Relaxed structures from a DFT study of gaseous CH2BrI; name: bromoiodomethane

They can include metastable forms and fragments. An ion may have rearranged or come apart. Learned potentials proposed many of the starting structures.

The neutral form of CH2BrI (1 Br, 1 C, 2 H and 1 I atoms, singlet), relaxed in ωB97X-D3(BJ):
5
pbc="F F F"
C 0.19 0.066 -0.027
H 0.976 -0.534 -0.471
H 0.486 1.105 0.06
Br -0.157 -0.609 1.734
I -1.495 -0.027 -1.296

The cation of CH2BrI (1 Br, 1 C, 2 H and 1 I atoms, charge +1, doublet), relaxed in ωB97X-D3(BJ):
5
pbc="F F F"
C 0.27 0.133 -0.135
H 0.967 -0.456 -0.72
H 0.462 1.199 -0.1
Br 0.027 -0.598 1.619
I -1.726 -0.279 -0.664

The anion of CH2BrI (1 Br, 1 C, 2 H and 1 I atoms, charge -1, doublet), relaxed in ωB97X-D3(BJ):
5
pbc="F F F"
C -0.36 0.456 0.094
H -0.582 -0.024 -0.846
H 0.351 0.048 0.794
Br -0.864 2.24 0.287
I 1.455 -2.719 -0.329
